Relaxed surfaces of Ti2N (I41/amd)

Miller indices refer to the conventional cell with roughly a = 4.1 Å, c = 8.8 Å. A slab's termination, or an adsorbate's site, needn't be the most stable one. Unless it was free, the lattice is the bulk crystal's, which may come from another functional.

A (100) slab with Cl added as an adsorbate (1 Cl, 20 N and 40 Ti atoms), relaxed in r2SCAN with the first 36 atoms held:
61
Lattice="8.2552 0 0 0 8.8564 0 0 0 22.9552" pbc="T T F"
N 3.096 1.117 5.987
N 7.223 1.117 5.987
N 1.032 7.739 5.987
N 5.16 7.739 5.987
Ti 1.032 0.906 6.221
Ti 5.16 0.906 6.221
Ti 3.096 3.156 6.178
Ti 7.223 3.156 6.178
Ti 1.032 5.701 6.178
Ti 5.16 5.701 6.178
Ti 3.096 7.951 6.221
Ti 7.223 7.951 6.221
Ti 1.032 3.48 8.137
Ti 5.16 3.48 8.137
Ti 3.096 5.377 8.137
Ti 7.223 5.377 8.137
Ti 3.096 1.242 8.169
Ti 7.223 1.242 8.169
N 3.096 3.307 8.18
N 7.223 3.307 8.18
N 1.032 5.549 8.18
N 5.16 5.549 8.18
Ti 1.032 7.615 8.169
Ti 5.16 7.615 8.169
Ti 1.032 0.944 10.228
Ti 5.16 0.944 10.228
N 3.096 1.108 10.228
N 7.223 1.108 10.228
Ti 3.096 3.147 10.228
Ti 7.223 3.147 10.228
Ti 1.032 5.709 10.228
Ti 5.16 5.709 10.228
N 1.032 7.749 10.228
N 5.16 7.749 10.228
Ti 3.096 7.912 10.228
Ti 7.223 7.912 10.228
Ti 1.032 3.493 12.237
Ti 3.081 1.242 12.287
Ti 7.238 1.242 12.287
N 3.097 3.3 12.294
N 7.222 3.3 12.294
Ti 5.16 3.481 12.347
Ti 3.091 5.374 12.323
Ti 7.228 5.374 12.323
N 5.16 5.542 12.282
N 1.032 5.557 12.281
Ti 1.032 7.617 12.279
Ti 5.16 7.616 12.281
Ti 1.032 0.866 14.243
Ti 5.16 0.916 14.238
Ti 3.095 7.949 14.213
Ti 7.224 7.949 14.213
Ti 2.943 3.173 14.3
Ti 7.376 3.173 14.3
Ti 1.032 5.679 14.299
Ti 5.16 5.72 14.269
N 3.084 1.116 14.458
N 7.235 1.116 14.458
N 1.032 7.719 14.46
N 5.16 7.749 14.462
Cl 1.032 3.756 15.986

A (100) slab with Cl added as an adsorbate (1 Cl, 20 N and 40 Ti atoms), relaxed in r2SCAN with the first 36 atoms held:
61
Lattice="8.2552 0 0 0 8.8564 0 0 0 22.9552" pbc="T T F"
N 3.096 1.117 5.987
N 7.223 1.117 5.987
N 1.032 7.739 5.987
N 5.16 7.739 5.987
Ti 1.032 0.906 6.221
Ti 5.16 0.906 6.221
Ti 3.096 3.156 6.178
Ti 7.223 3.156 6.178
Ti 1.032 5.701 6.178
Ti 5.16 5.701 6.178
Ti 3.096 7.951 6.221
Ti 7.223 7.951 6.221
Ti 1.032 3.48 8.137
Ti 5.16 3.48 8.137
Ti 3.096 5.377 8.137
Ti 7.223 5.377 8.137
Ti 3.096 1.242 8.169
Ti 7.223 1.242 8.169
N 3.096 3.307 8.18
N 7.223 3.307 8.18
N 1.032 5.549 8.18
N 5.16 5.549 8.18
Ti 1.032 7.615 8.169
Ti 5.16 7.615 8.169
Ti 1.032 0.944 10.228
Ti 5.16 0.944 10.228
N 3.096 1.108 10.228
N 7.223 1.108 10.228
Ti 3.096 3.147 10.228
Ti 7.223 3.147 10.228
Ti 1.032 5.709 10.228
Ti 5.16 5.709 10.228
N 1.032 7.749 10.228
N 5.16 7.749 10.228
Ti 3.096 7.912 10.228
Ti 7.223 7.912 10.228
Ti 3.111 1.249 12.276
Ti 7.203 1.234 12.281
N 3.101 3.306 12.298
N 7.224 3.307 12.274
Ti 1.036 3.481 12.311
Ti 5.156 3.482 12.346
Ti 3.091 5.376 12.311
Ti 7.227 5.375 12.346
N 5.159 5.55 12.274
N 1.027 5.551 12.298
Ti 1.017 7.607 12.276
Ti 5.18 7.623 12.281
Ti 1.031 0.892 14.177
Ti 5.157 0.909 14.241
Ti 7.226 7.948 14.241
Ti 3.097 7.964 14.177
Ti 7.233 3.138 14.258
Ti 2.983 3.172 14.332
Ti 1.144 5.685 14.332
Ti 5.15 5.719 14.258
N 3.083 1.126 14.438
N 1.045 7.73 14.438
N 7.229 1.113 14.462
N 5.154 7.743 14.462
Cl 2.064 4.428 16.245

A (100) slab with OH added as an adsorbate (1 H, 20 N, 1 O and 40 Ti atoms), relaxed in r2SCAN with the first 36 atoms held:
62
Lattice="8.2552 0 0 0 8.8564 0 0 0 22.9552" pbc="T T F"
N 3.096 1.117 5.987
N 7.223 1.117 5.987
N 1.032 7.739 5.987
N 5.16 7.739 5.987
Ti 1.032 0.906 6.221
Ti 5.16 0.906 6.221
Ti 3.096 3.156 6.178
Ti 7.223 3.156 6.178
Ti 1.032 5.701 6.178
Ti 5.16 5.701 6.178
Ti 3.096 7.951 6.221
Ti 7.223 7.951 6.221
Ti 1.032 3.48 8.137
Ti 5.16 3.48 8.137
Ti 3.096 5.377 8.137
Ti 7.223 5.377 8.137
Ti 3.096 1.242 8.169
Ti 7.223 1.242 8.169
N 3.096 3.307 8.18
N 7.223 3.307 8.18
N 1.032 5.549 8.18
N 5.16 5.549 8.18
Ti 1.032 7.615 8.169
Ti 5.16 7.615 8.169
Ti 1.032 0.944 10.228
Ti 5.16 0.944 10.228
N 3.096 1.108 10.228
N 7.223 1.108 10.228
Ti 3.096 3.147 10.228
Ti 7.223 3.147 10.228
Ti 1.032 5.709 10.228
Ti 5.16 5.709 10.228
N 1.032 7.749 10.228
N 5.16 7.749 10.228
Ti 3.096 7.912 10.228
Ti 7.223 7.912 10.228
Ti 7.193 1.233 12.28
Ti 3.115 1.258 12.278
N 3.103 3.309 12.3
N 7.223 3.304 12.276
Ti 1.036 3.478 12.298
Ti 3.093 5.379 12.301
N 1.028 5.549 12.299
N 5.16 5.551 12.275
Ti 1.014 7.597 12.275
Ti 5.191 7.626 12.279
Ti 5.155 3.486 12.353
Ti 7.229 5.37 12.352
Ti 1.03 0.888 14.16
Ti 3.101 7.96 14.168
Ti 5.156 0.915 14.257
Ti 7.233 3.135 14.262
Ti 5.166 5.731 14.261
Ti 7.23 7.946 14.254
N 3.081 1.131 14.434
Ti 2.922 3.2 14.351
Ti 1.196 5.651 14.353
N 1.05 7.719 14.432
N 7.232 1.11 14.467
N 5.16 7.751 14.467
O 1.968 4.363 15.745
H 2.463 4.726 16.488

A (100) slab with OH added as an adsorbate (1 H, 20 N, 1 O and 40 Ti atoms), relaxed in r2SCAN with the first 36 atoms held:
62
Lattice="8.2552 0 0 0 8.8564 0 0 0 22.9552" pbc="T T F"
N 3.096 1.117 5.987
N 7.223 1.117 5.987
N 1.032 7.739 5.987
N 5.16 7.739 5.987
Ti 1.032 0.906 6.221
Ti 5.16 0.906 6.221
Ti 3.096 3.156 6.178
Ti 7.223 3.156 6.178
Ti 1.032 5.701 6.178
Ti 5.16 5.701 6.178
Ti 3.096 7.951 6.221
Ti 7.223 7.951 6.221
Ti 1.032 3.48 8.137
Ti 5.16 3.48 8.137
Ti 3.096 5.377 8.137
Ti 7.223 5.377 8.137
Ti 3.096 1.242 8.169
Ti 7.223 1.242 8.169
N 3.096 3.307 8.18
N 7.223 3.307 8.18
N 1.032 5.549 8.18
N 5.16 5.549 8.18
Ti 1.032 7.615 8.169
Ti 5.16 7.615 8.169
Ti 1.032 0.944 10.228
Ti 5.16 0.944 10.228
N 3.096 1.108 10.228
N 7.223 1.108 10.228
Ti 3.096 3.147 10.228
Ti 7.223 3.147 10.228
Ti 1.032 5.709 10.228
Ti 5.16 5.709 10.228
N 1.032 7.749 10.228
N 5.16 7.749 10.228
Ti 3.096 7.912 10.228
Ti 7.223 7.912 10.228
Ti 1.032 3.48 12.2
Ti 3.126 1.248 12.283
Ti 7.193 1.248 12.283
N 3.1 3.299 12.306
N 7.219 3.299 12.306
Ti 3.091 5.37 12.328
Ti 7.228 5.37 12.328
N 5.159 5.539 12.295
N 1.032 5.551 12.265
Ti 1.032 7.601 12.268
Ti 5.159 7.614 12.288
Ti 5.159 3.486 12.381
Ti 1.032 0.846 14.139
Ti 3.094 7.942 14.214
Ti 7.225 7.942 14.214
Ti 5.16 0.922 14.286
Ti 2.791 3.183 14.317
Ti 7.528 3.183 14.317
Ti 1.032 5.661 14.291
Ti 5.159 5.734 14.293
N 3.063 1.126 14.443
N 7.256 1.126 14.443
N 1.032 7.706 14.435
N 5.159 7.76 14.481
O 1.033 3.931 15.508
H 1.033 4.015 16.47

A (001) slab (4 N and 8 Ti atoms), relaxed in r2SCAN:
12
Lattice="4.1276 0 0 0 4.1276 0 0 0 21.6764" pbc="T T F"
N 2.064 3.096 7.397
Ti 0 3.096 7.59
Ti 2.064 1.032 7.74
Ti 2.064 3.096 9.603
Ti 0 1.032 9.849
N 2.064 1.032 9.771
Ti 2.064 1.032 11.827
N 0 1.032 11.905
Ti 0 3.096 12.073
Ti 0 1.032 13.936
Ti 2.064 3.096 14.086
N 0 3.096 14.279

A (001) slab with Cl added as an adsorbate (1 Cl, 16 N and 32 Ti atoms), relaxed in r2SCAN with the first 24 atoms held:
49
Lattice="8.2552 0 0 0 8.2552 0 0 0 21.6764" pbc="T T F"
N 2.064 3.096 6.147
N 6.191 3.096 6.147
N 2.064 7.223 6.147
N 6.191 7.223 6.147
Ti 0 3.096 6.34
Ti 4.128 3.096 6.34
Ti 0 7.223 6.34
Ti 4.128 7.223 6.34
Ti 2.064 1.032 6.49
Ti 6.191 1.032 6.49
Ti 2.064 5.16 6.49
Ti 6.191 5.16 6.49
Ti 2.064 3.096 8.353
Ti 6.191 3.096 8.353
Ti 2.064 7.223 8.353
Ti 6.191 7.223 8.353
N 2.064 1.032 8.521
N 6.191 1.032 8.521
N 2.064 5.16 8.521
N 6.191 5.16 8.521
Ti 0 1.032 8.599
Ti 4.128 1.032 8.599
Ti 0 5.16 8.599
Ti 4.128 5.16 8.599
Ti 2.064 1.033 10.562
Ti 6.191 1.031 10.57
Ti 2.064 5.159 10.578
Ti 6.191 5.161 10.569
N 4.129 1.032 10.667
N 8.254 1.032 10.667
N 4.13 5.16 10.655
N 8.253 5.16 10.655
Ti 0.011 3.093 10.825
Ti 4.117 3.093 10.825
Ti 0.012 7.226 10.825
Ti 4.116 7.226 10.825
Ti 0.03 1.032 12.702
Ti 4.097 1.032 12.702
Ti 4.135 5.16 12.679
Ti 8.248 5.16 12.678
Ti 6.191 3.069 12.826
Ti 6.191 7.251 12.826
Ti 2.064 3.115 12.868
Ti 2.064 7.205 12.868
N 4.15 3.119 13.017
N 8.232 3.119 13.017
N 4.15 7.2 13.017
N 8.232 7.2 13.017
Cl 2.064 1.032 14.449

A (001) slab with OH added as an adsorbate (1 H, 16 N, 1 O and 32 Ti atoms), relaxed in r2SCAN with the first 24 atoms held:
50
Lattice="8.2552 0 0 0 8.2552 0 0 0 21.6764" pbc="T T F"
N 2.064 3.096 6.147
N 6.191 3.096 6.147
N 2.064 7.223 6.147
N 6.191 7.223 6.147
Ti 0 3.096 6.34
Ti 4.128 3.096 6.34
Ti 0 7.223 6.34
Ti 4.128 7.223 6.34
Ti 2.064 1.032 6.49
Ti 6.191 1.032 6.49
Ti 2.064 5.16 6.49
Ti 6.191 5.16 6.49
Ti 2.064 3.096 8.353
Ti 6.191 3.096 8.353
Ti 2.064 7.223 8.353
Ti 6.191 7.223 8.353
N 2.064 1.032 8.521
N 6.191 1.032 8.521
N 2.064 5.16 8.521
N 6.191 5.16 8.521
Ti 0 1.032 8.599
Ti 4.128 1.032 8.599
Ti 0 5.16 8.599
Ti 4.128 5.16 8.599
Ti 2.064 1.033 10.539
Ti 6.191 1.031 10.573
Ti 2.064 5.159 10.58
Ti 6.191 5.16 10.574
N 4.132 1.032 10.663
N 8.251 1.032 10.663
N -0.001 5.159 10.662
N 4.128 5.159 10.662
Ti 0.013 3.095 10.829
Ti 4.115 3.095 10.829
Ti 0.014 7.224 10.829
Ti 4.113 7.223 10.829
Ti 0.061 1.032 12.697
Ti 4.066 1.032 12.697
Ti 0.008 5.159 12.688
Ti 4.119 5.159 12.688
Ti 6.191 3.065 12.838
Ti 6.191 7.254 12.837
Ti 2.064 3.063 12.857
Ti 2.064 7.256 12.857
N 4.144 3.11 13.034
N 8.238 3.11 13.034
N 4.144 7.209 13.034
N 8.238 7.209 13.034
O 2.065 1.032 13.814
H 2.066 1.033 14.784
